Relaxed surfaces of GaGe2Ti3Fe3 (P-62m)

Miller indices refer to the conventional cell with roughly a = 6.4 Å, c = 3.6 Å. A slab's termination, or an adsorbate's site, needn't be the most stable one. Unless it was free, the lattice is the bulk crystal's, which may come from another functional.

A (10-11) slab (24 Fe, 8 Ga, 16 Ge and 24 Ti atoms, net moment 0.9 μB), relaxed in r2SCAN with the first 26 atoms held:
72
Lattice="7.3812 0 0 1.5383 11.8834 0 0 0 26.3043" pbc="T T F"
Ge 3.537 1.821 11.213
Ge 7.996 7.763 11.213
Ti 1.032 1.246 11.692
Ga 7.224 3.673 11.694
Ti 5.492 7.188 11.692
Ga 4.303 9.614 11.694
Ge 3.537 5.524 12.178
Ge 7.996 11.465 12.178
Fe 5.702 1.93 12.39
Fe 2.781 7.872 12.39
Ti 1.032 5.792 12.877
Ti 5.492 11.733 12.877
Fe 5.702 4.854 13.152
Fe 2.781 10.796 13.152
Ti 3.288 3.227 13.404
Ti 7.748 9.169 13.404
Fe 0.608 3.096 13.906
Fe 5.068 9.038 13.906
Ge 1.998 1.065 14.114
Ge 6.458 7.006 14.114
Ti 6.875 0.49 14.593
Ga 5.686 2.916 14.595
Ti 3.954 6.431 14.593
Ga 2.765 8.858 14.595
Ge 1.998 4.767 15.079
Ge 6.458 10.709 15.079
Fe 1.318 6.294 7.675
Ti 6.518 4.853 7.926
Ge 2.237 8.463 8.044
Ti 3.522 10.601 7.961
Ge 5.185 2.616 8.135
Fe 3.767 4.595 8.297
Fe 8.272 10.489 8.304
Ga 1.512 4.095 8.545
Ga 5.974 10.52 8.568
Ti 2.819 1.822 8.818
Ti 7.106 8.033 8.834
Ge 0.617 0.505 9.08
Ge 5.034 6.495 9.121
Fe 4.313 8.819 9.438
Fe 7.198 2.725 9.506
Ti 2.52 6.513 9.939
Ti 5.539 0.697 9.969
Fe 7.304 5.567 10.115
Fe 4.338 11.508 10.185
Ti 1.903 9.943 10.441
Ti 4.822 4.035 10.465
Fe 2.17 3.857 10.908
Fe 6.608 9.826 10.908
Fe 1.253 7.1 15.302
Fe 4.145 1.191 15.373
Ti 6.876 5.025 15.824
Ti 3.924 10.982 15.831
Fe 4.17 4.091 16.065
Fe 8.604 9.973 16.164
Ti 1.743 2.471 16.296
Ti 6.274 8.445 16.363
Fe 3.601 8.322 16.769
Fe 6.353 2.462 16.855
Ge 0.311 0.456 17.175
Ge 4.865 6.344 17.195
Ti 2.478 5.376 17.436
Ti 6.759 11.595 17.456
Ga 4.051 2.21 17.704
Ga 1.456 7.831 17.667
Fe 2.62 0.348 17.919
Fe 7.145 6.247 17.981
Ge 0.554 3.879 18.169
Ge 4.813 9.905 18.242
Ti 5.479 4.22 18.399
Ti 2.188 10.19 18.408
Fe 7.114 9.237 18.6
